Relaxed point defects in HgAl2O4 (Fd-3m)

Each is one defect in a periodic cell, named by the atoms that it adds and removes. Nearby atoms may have rearranged, and its site needn't be the most stable one. Unless it was free, the lattice is the bulk crystal's, which may come from another functional.

One O vacancy (Al24Hg12O47, charge +1, atomic moments summing to 0.7 μB), loosely relaxed in r2SCAN:
83
Lattice="-8.4592 -4.2296 4.2296 -4.2296 4.2296 8.4592 -4.2296 8.4592 -4.2296" pbc="T T T"
Al -4.236 6.337 -2.165
Al -6.309 8.473 -2.126
O -6.133 6.528 -1.973
O -4.402 6.51 -0.243
O -6.143 8.246 -0.202
O -10.429 4.075 -0.133
Al -2.08 2.104 0.03
Al -8.48 4.206 -0.002
Al -6.306 6.319 -0.048
O -4.017 1.913 0.223
O -6.529 4.405 0.174
O -8.236 6.134 0.167
Hg -7.404 1.072 1.077
Hg -7.404 9.486 1.051
Hg -11.325 5.604 1.365
O -10.801 1.871 1.889
O -2.282 1.93 1.949
O -8.239 4.408 1.915
O -6.449 6.152 1.894
O -4.02 0.187 1.953
Al -4.2 2.108 2.139
Al -6.292 4.218 2.093
Al -8.271 6.293 2.052
O -8.805 8.125 2.177
O -8.668 -0.207 2.29
O -6.134 2.315 2.3
O -4.382 4.033 2.311
O -12.822 4.075 2.261
Hg -9.576 3.177 3.113
Hg -5.285 -1.034 3.207
Hg -5.224 7.387 3.233
O -8.801 6.425 3.889
O -10.513 8.125 3.885
O -10.399 -0.206 4.021
O -6.152 4.081 4.019
O -8.595 -1.937 4.094
O -4.426 2.312 4.065
Al -8.485 0.014 4.204
Al -6.365 2.176 4.203
Al -12.692 4.206 4.21
Al -4.206 4.232 4.238
Al -8.518 8.403 4.172
O -6.561 0.248 4.397
O -8.296 1.97 4.394
O -10.774 4.408 4.45
Al -10.638 6.293 4.418
O -6.611 8.584 4.365
O -8.326 10.31 4.364
O -12.523 6.134 4.454
Hg -11.612 1.072 5.285
Hg -7.421 5.319 5.268
Hg -11.638 9.486 5.285
O -8.292 0.248 6.129
O -6.553 2.03 6.136
O -8.325 8.584 6.079
O -12.516 4.405 6.161
O -4.026 4.424 6.157
O -10.795 6.152 6.241
Al -6.408 0.207 6.282
Al -8.487 2.176 6.325
Al -6.371 8.413 6.319
Al -10.596 4.218 6.398
Al -12.738 6.319 6.383
Al -14.816 8.472 6.38
O -8.67 4.081 6.537
O -6.143 6.496 6.547
O -12.892 8.246 6.546
O -10.389 2.315 6.556
O -14.662 6.527 6.557
Hg -9.481 -1.034 7.404
Hg -5.26 3.242 7.43
Hg -9.457 7.387 7.466
O -8.623 2.312 8.263
O -10.378 4.032 8.307
O -12.933 6.51 8.288
Al -10.55 2.108 8.49
Al -8.451 4.233 8.483
Al -14.854 6.337 8.454
O -10.737 0.186 8.67
O -12.466 1.913 8.673
O -6.532 4.424 8.663
O -10.74 1.929 10.407
Al -12.659 2.104 10.61

One Al vacancy (Al23Hg12O48, charge -3), relaxed in r2SCAN:
83
Lattice="-8.4592 -4.2296 4.2296 -4.2296 4.2296 8.4592 -4.2296 8.4592 -4.2296" pbc="T T T"
Al -4.093 6.486 -1.981
O -3.813 4.685 -1.882
O -6.141 6.581 -1.91
O -10.218 4.139 -0.264
Al -8.309 4.227 -0.15
O -4.475 6.606 -0.068
O -6.293 8.281 -0.11
Al -2.124 2.092 0.001
Al -6.343 6.342 -0.004
O -4.047 1.948 0.142
O -6.39 4.404 0.105
O -8.211 6.079 0.063
Hg -11.793 5.036 0.893
Hg -7.433 1.042 1.034
Hg -7.504 9.481 1.491
O -8.195 4.316 1.758
O -4.046 0.2 1.904
O -2.318 1.941 1.929
O -6.544 6.103 1.903
O -8.869 7.999 1.88
Al -8.591 6.199 1.975
O -10.59 2.117 2.095
Al -4.227 2.114 2.112
Al -6.311 4.189 2.059
O -10.553 6.339 2.131
Al -2.144 0.036 2.165
Al -10.477 0.166 2.206
O -6.136 2.285 2.297
O -4.408 4.028 2.321
O -8.579 -0.194 2.366
O -12.948 4.14 2.466
Hg -5.264 -1.045 3.201
Hg -9.351 3.419 3.334
Hg -5.726 7.439 3.277
O -8.901 6.004 3.783
O -10.806 7.999 3.815
O -8.662 -1.951 4.022
O -10.32 -0.194 4.105
O -4.407 2.279 4.083
O -6.193 4.058 4.051
Al -10.708 6.199 4.094
Al -8.457 -0.001 4.228
Al -6.33 2.136 4.225
Al -4.265 4.229 4.266
O -6.594 0.192 4.352
O -8.25 1.948 4.433
Al -12.834 4.227 4.375
O -10.926 4.315 4.489
O -12.621 6.078 4.474
O -8.012 10.906 4.671
Hg -7.465 5.646 5.22
Hg -11.191 9.479 5.179
Hg -11.649 1.042 5.253
O -8.333 0.191 6.091
O -6.543 1.895 6.142
O -10.779 6.104 6.14
Al -6.435 -0.168 6.25
O -4.051 4.4 6.193
O -12.579 4.404 6.293
Al -12.686 6.343 6.341
Al -8.46 2.135 6.355
Al -10.625 4.19 6.373
O -12.795 8.282 6.39
O -10.387 2.286 6.548
O -8.633 4.057 6.491
O -14.593 6.581 6.544
O -6.142 6.561 6.543
Hg -9.409 7.436 6.963
Hg -9.482 -1.044 7.42
Hg -5.22 2.814 7.464
O -12.751 6.606 8.208
O -8.6 2.279 8.277
O -10.363 4.027 8.276
Al -8.418 4.228 8.418
Al -10.571 2.114 8.457
O -10.78 0.2 8.637
O -12.543 1.949 8.637
O -6.491 4.4 8.633
Al -14.664 6.485 8.59
O -14.562 4.685 8.87
O -10.756 1.941 10.366
Al -10.519 0.036 10.539
Al -12.684 2.092 10.559

One Al vacancy (Al23Hg12O48, charge -2, atomic moments summing to 0.9 μB), relaxed in r2SCAN:
83
Lattice="-8.4592 -4.2296 4.2296 -4.2296 4.2296 8.4592 -4.2296 8.4592 -4.2296" pbc="T T T"
Al -4.113 6.496 -1.962
O -3.807 4.702 -1.891
O -6.145 6.583 -1.912
O -10.209 4.157 -0.269
Al -8.296 4.228 -0.164
O -4.476 6.608 -0.067
O -6.298 8.282 -0.105
Al -2.119 2.087 0.004
Al -6.342 6.343 -0.002
O -4.043 1.948 0.132
O -6.387 4.403 0.099
O -8.208 6.077 0.063
Hg -11.787 5.006 0.898
Hg -7.422 1.039 1.039
Hg -7.518 9.475 1.49
O -8.189 4.299 1.75
O -4.048 0.202 1.9
O -2.32 1.94 1.927
O -6.539 6.103 1.908
O -8.876 7.984 1.888
Al -8.571 6.19 1.957
O -10.585 2.131 2.1
Al -4.227 2.113 2.112
Al -6.297 4.186 2.063
O -10.558 6.325 2.126
Al -2.157 0.041 2.162
Al -10.468 0.15 2.216
O -6.134 2.287 2.298
O -4.406 4.024 2.324
O -8.581 -0.199 2.365
O -12.954 4.156 2.475
Hg -5.269 -1.042 3.192
Hg -9.357 3.452 3.327
Hg -5.723 7.44 3.288
O -8.917 5.957 3.767
O -10.797 7.984 3.807
O -8.653 -1.963 4.03
O -6.201 4.065 4.049
O -10.32 -0.198 4.104
O -4.411 2.28 4.093
Al -10.727 6.189 4.113
Al -8.456 -0.001 4.228
Al -6.335 2.139 4.221
Al -4.269 4.229 4.268
O -6.593 0.195 4.352
O -8.26 1.96 4.424
Al -12.848 4.228 4.389
O -10.935 4.299 4.495
O -12.622 6.077 4.476
O -7.997 10.955 4.688
Hg -7.467 5.655 5.217
Hg -11.193 9.475 5.166
Hg -11.645 1.04 5.262
O -8.332 0.195 6.091
O -6.542 1.902 6.142
O -10.776 6.103 6.145
Al -6.444 -0.154 6.239
O -4.049 4.39 6.2
Al -8.463 2.139 6.349
O -12.585 4.403 6.298
Al -12.686 6.343 6.342
Al -10.622 4.186 6.386
O -12.788 8.283 6.386
O -8.634 4.066 6.483
O -14.596 6.583 6.54
O -6.141 6.554 6.543
O -10.386 2.287 6.55
Hg -9.396 7.441 6.964
Hg -9.491 -1.042 7.415
Hg -5.217 2.803 7.467
O -12.751 6.608 8.208
O -8.59 2.28 8.272
O -10.359 4.024 8.278
Al -8.415 4.228 8.415
Al -10.571 2.113 8.457
O -10.784 0.202 8.636
O -12.552 1.948 8.641
O -6.483 4.39 8.634
Al -14.646 6.496 8.571
O -14.573 4.702 8.878
O -10.757 1.94 10.364
Al -10.521 0.041 10.528
Al -12.679 2.087 10.564

One interstitial O atom (Al24Hg12O49, charge -2), loosely relaxed in r2SCAN:
85
Lattice="-8.4592 -4.2296 4.2296 -4.2296 4.2296 8.4592 -4.2296 8.4592 -4.2296" pbc="T T T"
Al -4.21 6.389 -2.176
O -6.16 6.546 -1.983
O -10.352 4.056 -0.215
O -4.43 6.545 -0.237
O -6.153 8.278 -0.216
Al -2.128 2.013 -0.118
Al -6.37 6.375 -0.081
Al -8.434 4.245 -0.031
O -3.979 1.923 0.131
O -6.493 4.471 0.053
O -8.285 6.149 0.178
Hg -11.604 5.395 1.048
Hg -7.413 9.564 1.037
Hg -7.539 1.174 1.254
O -2.147 1.945 1.811
O -10.727 1.975 1.923
O -8.089 4.274 1.898
Al -6.18 4.272 1.942
O -6.478 6.145 1.862
O -4 0.259 2.01
Al -3.99 2.226 2.011
O -5.881 2.39 2.046
Al -2.092 0.019 2.071
O -4.307 4.243 2.144
Al -10.336 8.58 2.063
Al -8.364 6.208 2.155
O -8.677 -0.289 2.302
O -12.862 4.046 2.274
O -8.506 8.112 2.39
O -10.104 5.965 2.501
Hg -5.293 7.384 3.149
Hg -5.517 -0.907 3.347
Hg -9.381 3.137 3.354
O -4.015 2.549 3.802
O -8.805 -2.206 3.892
O -10.483 -0.285 3.899
O -7.8 1.688 3.914
Al -6.053 2.212 3.851
O -5.988 4.045 3.929
O -10.333 8.116 3.966
Al -4.027 4.322 4.089
Al -12.706 4.222 4.194
Al -10.448 6.221 4.242
O -8.499 6.485 4.217
Al -8.376 8.388 4.239
Al -8.597 -0.019 4.27
O -12.473 6.148 4.35
O -6.477 8.688 4.412
O -8.267 10.405 4.351
O -10.765 4.299 4.53
O -5.459 0.826 4.727
Hg -11.43 1.259 5.147
Hg -11.514 9.461 5.161
O -7.277 -0.716 5.274
Hg -7.37 4.946 5.282
O -9.216 0.705 5.882
O -3.999 4.356 6.085
O -12.58 4.5 6.148
O -10.778 6.164 6.145
O -8.269 8.694 6.109
Al -12.702 6.386 6.316
Al -6.361 8.424 6.292
Al -14.759 8.485 6.329
O -6.241 6.475 6.379
Al -10.679 4.298 6.482
O -14.596 6.559 6.504
O -12.841 8.295 6.485
O -8.741 4.029 6.632
O -6.945 1.715 6.685
Al -8.693 2.176 6.722
O -10.646 2.505 6.79
Hg -5.359 3.124 7.143
Hg -9.19 -0.946 7.269
Hg -9.451 7.387 7.36
O -12.847 6.553 8.233
O -10.416 4.222 8.427
O -8.795 2.395 8.549
Al -14.796 6.393 8.451
Al -10.649 2.246 8.632
Al -8.509 4.272 8.615
O -6.589 4.313 8.609
O -10.632 0.317 8.664
O -12.52 1.958 8.704
O -10.814 1.979 10.509
Al -12.777 2.045 10.566

One interstitial O atom (Al24Hg12O49, charge -1, atomic moments summing to 0.9 μB), loosely relaxed in r2SCAN:
85
Lattice="-8.4592 -4.2296 4.2296 -4.2296 4.2296 8.4592 -4.2296 8.4592 -4.2296" pbc="T T T"
Al -4.196 6.386 -2.181
O -6.138 6.558 -1.99
O -4.411 6.561 -0.251
O -10.393 4.086 -0.172
O -6.134 8.294 -0.234
Al -2.142 1.998 -0.112
Al -6.351 6.382 -0.084
Al -8.444 4.256 -0.02
O -3.984 1.918 0.127
O -6.499 4.48 0.055
O -8.284 6.162 0.187
Hg -7.415 9.56 1.033
Hg -11.611 5.541 1.076
Hg -7.546 1.167 1.239
O -2.148 1.948 1.81
O -10.722 1.96 1.928
O -8.098 4.294 1.906
Al -6.181 4.272 1.94
O -6.46 6.149 1.855
O -3.99 0.268 1.999
Al -3.999 2.232 2.003
O -5.893 2.387 2.042
Al -2.078 0.024 2.06
O -4.297 4.221 2.146
Al -8.337 6.21 2.145
Al -10.316 8.585 2.083
O -12.817 4.073 2.242
O -8.668 -0.308 2.317
O -8.501 8.114 2.384
O -10.122 5.983 2.488
Hg -5.282 7.395 3.147
Hg -5.443 -0.911 3.272
Hg -9.391 3.139 3.35
Al -6.061 2.212 3.847
O -4.042 2.527 3.811
O -8.801 -2.267 3.899
O -10.471 -0.299 3.907
O -7.808 1.693 3.91
O -5.996 4.049 3.923
O -10.332 8.111 3.971
Al -4.045 4.314 4.093
Al -8.611 0.024 4.245
Al -12.694 4.232 4.195
O -8.519 6.456 4.174
Al -8.373 8.391 4.242
Al -10.468 6.227 4.27
O -12.467 6.16 4.351
O -6.478 8.674 4.418
O -8.267 10.394 4.356
O -10.757 4.316 4.526
O -5.498 0.8 4.716
O -7.244 -0.739 5.219
Hg -11.429 1.249 5.151
Hg -11.516 9.46 5.18
Hg -7.371 4.948 5.281
O -9.174 0.682 5.884
O -4.011 4.347 6.083
O -12.576 4.505 6.146
O -8.262 8.675 6.111
O -10.782 6.168 6.161
Al -12.71 6.391 6.33
Al -6.359 8.415 6.293
O -6.222 6.452 6.401
Al -10.677 4.295 6.483
O -14.609 6.568 6.521
O -12.861 8.307 6.504
O -8.735 4.022 6.631
O -6.94 1.7 6.692
Al -8.686 2.167 6.725
O -10.637 2.492 6.777
Hg -5.357 3.114 7.148
Hg -9.253 -0.938 7.315
Hg -9.459 7.396 7.373
O -12.867 6.571 8.25
O -10.422 4.207 8.426
Al -14.806 6.397 8.462
Al -10.653 2.238 8.627
O -8.796 2.384 8.551
Al -8.51 4.266 8.603
O -6.587 4.31 8.606
O -10.649 0.306 8.668
O -12.522 1.952 8.695
O -10.824 1.971 10.514
Al -10.548 0.027 10.575
Al -12.766 2.029 10.551

One interstitial Hg atom (Al24Hg13O48, charge +2), loosely relaxed in r2SCAN:
85
Lattice="-8.4592 -4.2296 4.2296 -4.2296 4.2296 8.4592 -4.2296 8.4592 -4.2296" pbc="T T T"
Al -4.254 6.342 -2.143
O -6.124 6.482 -1.969
O -6.403 8.133 -0.325
O -4.41 6.593 -0.195
O -10.347 4.088 -0.133
Al -2.165 2.068 -0.026
Al -8.455 4.244 -0.001
Al -6.342 6.288 -0.028
O -4.069 1.88 0.203
O -6.545 4.392 0.171
O -8.269 6.137 0.201
Hg -11.658 5.338 1.045
Hg -7.451 1.043 1.088
Hg -6.224 9.484 1.09
O -4.088 0.165 1.924
O -10.816 1.929 1.929
O -2.283 1.87 1.862
O -8.203 4.427 1.947
O -6.446 6.103 1.903
Al -2.15 -0.042 2.053
Al -4.211 2.094 2.092
Al -6.307 4.21 2.108
Al -8.372 6.328 2.121
O -10.337 6.621 2.247
O -8.721 -0.181 2.325
O -4.46 4.034 2.272
O -12.88 4.068 2.326
O -6.166 2.235 2.405
O -8.19 8.157 2.405
Hg -9.554 3.22 3.008
Hg -5.311 -1.072 3.207
Hg -5.271 7.413 3.163
O -4.005 2.423 3.92
O -10.344 8.328 3.925
O -8.731 -1.939 4.041
O -10.516 -0.229 4.015
O -8.626 6.518 4.047
O -6.153 3.922 4.095
Al -8.661 -0.034 4.227
Al -6.766 2.152 4.18
Al -12.429 4.198 4.153
Al -4.213 4.257 4.237
Al -10.469 6.374 4.217
Al -8.394 8.467 4.229
O -6.741 0.169 4.426
O -8.533 1.904 4.44
O -10.639 4.45 4.42
O -12.371 6.201 4.384
O -6.468 8.683 4.445
O -8.284 10.398 4.409
Hg -11.637 9.523 5.231
Hg -4.572 1.049 5.272
Hg -11.656 1.075 5.296
Hg -7.404 5.243 5.291
O -12.418 4.478 6.143
O -10.64 6.202 6.141
O -8.28 8.649 6.107
O -8.524 0.168 6.171
O -6.742 1.906 6.155
O -4.087 4.436 6.168
Al -6.382 8.443 6.332
Al -6.756 -0.075 6.395
Al -8.642 2.115 6.382
Al -10.53 4.263 6.37
Al -12.434 6.444 6.393
O -8.675 4.022 6.547
O -6.197 6.517 6.521
O -12.872 8.269 6.516
O -10.488 2.348 6.571
O -14.811 6.678 6.656
Hg -5.329 3.14 7.368
Hg -9.693 -1.149 7.496
Hg -9.406 7.453 7.456
O -12.857 6.547 8.238
O -8.728 2.297 8.291
O -10.411 4.071 8.289
Al -10.629 2.155 8.495
Al -8.502 4.206 8.472
Al -14.818 6.376 8.498
O -6.583 4.361 8.624
O -10.744 0.264 8.694
O -12.539 1.93 8.664
O -10.833 1.968 10.43
Al -10.608 0.074 10.61
Al -12.751 2.119 10.583

One interstitial Hg atom (Al24Hg13O48, charge +1, atomic moments summing to 0.8 μB), loosely relaxed in r2SCAN:
85
Lattice="-8.4592 -4.2296 4.2296 -4.2296 4.2296 8.4592 -4.2296 8.4592 -4.2296" pbc="T T T"
Al -4.226 6.346 -2.169
O -6.101 6.465 -2
O -6.311 8.115 -0.353
O -4.387 6.577 -0.226
Al -2.18 2.037 -0.05
O -10.327 4.091 -0.127
Al -8.415 4.259 0.008
Al -6.311 6.27 -0.045
O -4.084 1.878 0.208
O -6.508 4.38 0.167
O -8.235 6.146 0.206
Hg -11.638 5.371 1.04
Hg -7.454 1.05 1.15
Hg -6.381 9.446 1.101
O -2.251 1.837 1.82
O -4.071 0.15 1.926
O -10.795 1.937 1.939
O -6.392 6.078 1.894
Al -2.136 -0.063 2.02
O -8.172 4.435 1.96
Al -4.167 2.088 2.118
Al -6.272 4.198 2.108
Al -8.328 6.349 2.131
O -10.326 6.64 2.246
O -8.744 -0.203 2.32
O -4.439 4.028 2.271
O -12.862 4.059 2.282
O -6.135 2.229 2.433
O -8.02 8.128 2.433
Hg -9.573 3.279 3.015
Hg -5.263 7.394 3.178
Hg -5.321 -1.025 3.266
O -3.795 2.44 3.902
O -10.33 8.336 3.907
O -8.76 -1.968 4.033
O -10.552 -0.253 4
O -6.111 3.897 4.116
Al -12.5 4.214 4.141
O -8.65 6.504 4.066
Al -8.713 -0.046 4.226
Al -6.78 2.13 4.206
Al -10.504 6.384 4.221
Al -8.355 8.466 4.201
Al -4.157 4.22 4.252
O -6.871 0.128 4.396
O -8.577 1.919 4.427
O -10.695 4.459 4.42
O -12.411 6.212 4.377
O -8.229 10.407 4.374
O -6.417 8.693 4.463
Hg -11.638 9.537 5.179
Hg -11.66 1.074 5.29
Hg -4.735 1.059 5.278
Hg -7.417 5.194 5.266
O -12.477 4.491 6.139
O -10.714 6.223 6.146
O -8.271 8.649 6.084
O -8.572 0.171 6.172
O -6.877 1.946 6.198
O -4.034 4.405 6.193
Al -6.381 8.435 6.324
Al -6.775 -0.048 6.374
Al -8.714 2.134 6.381
Al -10.6 4.29 6.377
Al -12.538 6.468 6.4
O -8.745 4.058 6.547
O -6.212 6.49 6.503
O -12.832 8.338 6.548
O -10.545 2.368 6.587
O -14.6 6.664 6.638
Hg -5.352 3.096 7.33
Hg -9.406 7.427 7.41
Hg -9.73 -1.166 7.495
O -8.762 2.322 8.3
O -10.452 4.089 8.303
O -12.815 6.579 8.295
Al -10.641 2.174 8.525
Al -8.532 4.213 8.474
Al -14.768 6.382 8.509
O -6.605 4.333 8.585
O -10.691 0.3 8.724
O -12.539 1.904 8.689
O -10.829 1.995 10.464
Al -10.562 0.098 10.627
Al -12.753 2.096 10.596

One interstitial Al atom (Al25Hg12O48, charge +3), loosely relaxed in r2SCAN:
85
Lattice="-8.4592 -4.2296 4.2296 -4.2296 4.2296 8.4592 -4.2296 8.4592 -4.2296" pbc="T T T"
Al -2.156 4.254 -2.066
Al -4.243 6.377 -2.041
Al -6.338 8.465 -2.046
O -6.169 6.546 -1.84
O -4.362 6.555 -0.154
O -10.315 4.17 -0.135
O -6.072 8.271 -0.101
Al -2.141 2.066 0.037
Al -8.447 4.187 -0.007
Al -6.253 6.307 0.036
O -6.538 4.4 0.174
O -8.165 6.241 0.155
O -4.117 1.726 0.311
Hg -7.4 1.026 1.025
Hg -11.677 5.351 1.096
Hg -6.534 9.628 1.262
O -8.64 8.33 1.778
O -2.303 1.922 1.928
O -8.256 4.478 1.885
O -6.477 6.163 1.913
O -10.784 1.954 1.97
Al -6.354 4.233 2.112
Al -8.409 6.409 2.052
Al -4.246 2.107 2.163
O -8.718 -0.194 2.262
O -6.191 2.295 2.312
O -12.882 4.068 2.346
O -10.328 6.568 2.28
O -4.435 3.962 2.357
O -3.985 0.25 2.622
Hg -5.241 -1.691 2.907
Hg -9.434 3.183 3.111
Hg -5.304 7.519 3.181
O -8.545 6.718 3.922
O -8.689 -1.96 3.992
O -6.218 4.031 4.026
O -10.283 8.364 3.957
O -10.424 -0.235 4.062
Al -8.516 -0.059 4.174
Al -6.491 2.195 4.21
O -4.476 2.207 4.196
Al -12.534 4.231 4.208
Al -10.469 6.384 4.159
O -6.357 0.185 4.295
Al -4.569 0.43 4.323
Al -4.314 4.224 4.257
O -8.311 1.828 4.368
O -10.663 4.452 4.372
O -12.382 6.201 4.404
Al -8.46 8.552 4.401
O -6.583 8.726 4.43
O -8.373 10.431 4.566
Hg -7.454 5.367 5.202
Hg -11.679 0.976 5.32
Hg -11.578 9.529 5.282
O -8.233 0.099 6.067
O -6.593 1.912 6.115
O -12.394 4.472 6.141
O -4.208 4.501 6.141
O -10.557 6.191 6.091
Al -6.362 0.003 6.313
Al -8.486 2.034 6.288
Al -10.499 4.207 6.269
Al -12.358 6.398 6.328
O -8.285 8.664 6.25
O -8.608 3.974 6.427
O -12.946 8.194 6.437
O -10.383 2.273 6.469
O -6.267 6.531 6.566
O -15.232 6.773 6.806
Hg -9.508 -1.034 7.429
Hg -5.31 3.129 7.397
Hg -9.399 7.36 7.548
O -8.698 2.235 8.239
O -10.372 4.023 8.199
O -12.916 6.506 8.16
Al -10.665 2.093 8.338
Al -8.471 4.136 8.255
O -10.857 0.14 8.648
O -12.586 1.912 8.551
Al -14.876 6.431 8.563
O -6.669 4.286 8.771
O -10.949 1.968 10.224
Al -12.847 2.131 10.515
Al -10.731 0.03 10.566

O in place of one Hg atom (Al24Hg11O49, charge +2), loosely relaxed in r2SCAN:
84
Lattice="-8.4592 -4.2296 4.2296 -4.2296 4.2296 8.4592 -4.2296 8.4592 -4.2296" pbc="T T T"
Al -4.17 6.112 -2.155
O -6.005 6.648 -2.032
O -4.301 6.674 -0.344
O -6.019 8.361 -0.326
O -10.418 4.059 -0.128
Al -6.294 6.393 -0.057
Al -2.132 2.064 0.042
Al -8.445 4.285 0.005
O -6.487 4.493 0.137
O -8.211 6.21 0.125
O -4.048 1.897 0.207
Hg -7.384 9.522 1.041
Hg -7.44 1.035 1.092
O -11.707 5.261 1.125
O -6.492 6.216 1.845
O -4.142 0.17 1.943
O -10.743 1.855 1.945
O -2.343 1.899 1.942
O -12.424 4.542 1.858
O -8.239 4.46 1.892
Al -8.441 6.346 2.041
Al -2.326 0.024 2.082
Al -4.279 2.12 2.114
Al -6.321 4.264 2.09
O -10.464 6.495 2.246
O -8.682 8.24 2.242
O -6.185 2.338 2.287
O -4.411 4.049 2.277
O -8.612 -0.28 2.366
Hg -9.51 3.214 3.126
Hg -5.418 -1.098 3.231
Hg -5.276 7.32 3.232
O -4.438 2.293 4.029
O -6.15 4.075 4.022
O -8.674 6.493 3.965
O -10.4 8.238 4.006
O -8.611 -2.005 4.142
O -10.365 -0.254 4.073
Al -6.373 2.151 4.225
Al -4.224 4.209 4.231
Al -10.601 6.325 4.226
Al -8.447 8.394 4.194
Al -8.455 0.013 4.276
O -6.558 0.233 4.423
O -8.303 1.949 4.417
Al -12.647 4.281 4.414
O -10.772 4.421 4.43
O -6.523 8.603 4.429
O -8.255 10.324 4.426
O -12.512 6.161 4.45
Hg -11.641 1.076 5.253
Hg -7.422 5.292 5.288
Hg -11.615 9.519 5.299
O -8.253 8.519 6.149
O -8.293 0.208 6.17
O -6.558 1.955 6.153
O -12.508 4.432 6.236
O -4.043 4.366 6.17
O -10.78 6.16 6.152
Al -6.39 0.029 6.316
Al -8.478 2.129 6.345
Al -10.572 4.229 6.382
Al -12.688 6.369 6.385
Al -6.309 8.37 6.359
O -10.403 2.304 6.537
O -8.67 4.055 6.55
O -14.615 6.529 6.575
O -6.106 6.451 6.59
O -12.893 8.303 6.567
Hg -9.522 -1.077 7.379
Hg -5.293 3.145 7.44
Hg -9.556 7.323 7.461
O -8.659 2.293 8.281
O -10.417 4.025 8.291
O -12.885 6.579 8.311
Al -10.575 2.08 8.463
Al -8.507 4.213 8.466
Al -14.803 6.32 8.492
O -10.763 0.153 8.654
O -12.483 1.884 8.675
O -6.563 4.389 8.673
O -10.762 1.882 10.383
Al -10.601 -0.007 10.583
Al -12.655 2.031 10.598

O in place of one Hg atom (Al24Hg11O49, charge -2), loosely relaxed in r2SCAN:
84
Lattice="-8.4592 -4.2296 4.2296 -4.2296 4.2296 8.4592 -4.2296 8.4592 -4.2296" pbc="T T T"
Al -4.246 6.394 -2.152
Al -6.27 8.454 -2.137
O -6.17 6.485 -1.972
O -10.421 4.064 -0.158
O -4.444 6.472 -0.206
O -6.175 8.215 -0.199
Al -6.335 6.297 -0.062
Al -2.018 2.09 0.016
Al -8.548 4.233 -0.008
O -8.193 6.135 0.086
O -4.016 1.914 0.194
O -6.526 4.384 0.175
Hg -7.349 9.56 0.978
Hg -7.401 1.054 1.063
O -10.241 6.701 1.637
O -4.022 0.187 1.934
O -10.798 1.891 1.926
O -2.293 1.934 1.935
O -8.263 4.436 1.885
O -6.529 6.155 1.883
Al -8.432 6.361 1.999
Al -4.203 2.116 2.103
Al -6.334 4.24 2.075
O -8.671 -0.205 2.261
O -6.145 2.337 2.265
O -12.888 4.01 2.286
O -4.401 4.054 2.292
O -8.606 8.326 2.277
O -11.061 5.882 2.53
Hg -9.604 3.281 3.093
Hg -5.308 -1.068 3.201
Hg -5.322 7.335 3.238
O -8.76 6.475 3.904
O -10.454 8.169 3.899
O -8.617 -1.939 4.046
O -10.399 -0.204 4.007
O -4.437 2.326 4.02
O -6.167 4.078 4.011
Al -8.456 -0.053 4.187
Al -6.388 2.174 4.177
Al -12.716 4.182 4.172
Al -4.2 4.23 4.219
Al -8.49 8.445 4.17
O -6.551 0.307 4.297
Al -10.681 6.242 4.268
O -8.318 1.987 4.384
O -6.575 8.631 4.411
O -8.31 10.352 4.404
O -10.833 4.292 4.542
O -12.627 6.069 4.547
Hg -7.469 5.34 5.245
Hg -11.591 1.071 5.266
Hg -11.616 9.422 5.259
O -8.262 0.22 6.089
O -6.537 1.965 6.11
O -4.038 4.401 6.135
O -8.313 8.606 6.098
Al -6.334 0.055 6.223
O -10.789 6.128 6.17
Al -8.461 2.133 6.306
O -12.522 4.374 6.262
Al -6.37 8.437 6.319
Al -10.614 4.183 6.4
Al -12.748 6.287 6.404
Al -14.818 8.452 6.429
O -8.656 4.046 6.537
O -6.162 6.499 6.515
O -12.883 8.229 6.534
O -10.373 2.269 6.577
O -14.658 6.514 6.58
Hg -9.375 -1.1 7.366
Hg -5.269 3.19 7.408
Hg -9.495 7.367 7.408
O -8.61 2.29 8.262
O -10.363 4.011 8.306
O -12.909 6.518 8.298
Al -10.541 2.063 8.486
Al -8.436 4.218 8.475
Al -14.855 6.422 8.487
O -10.727 0.145 8.649
O -6.532 4.41 8.644
O -12.464 1.9 8.66
O -10.742 1.904 10.382
Al -12.664 2.083 10.648
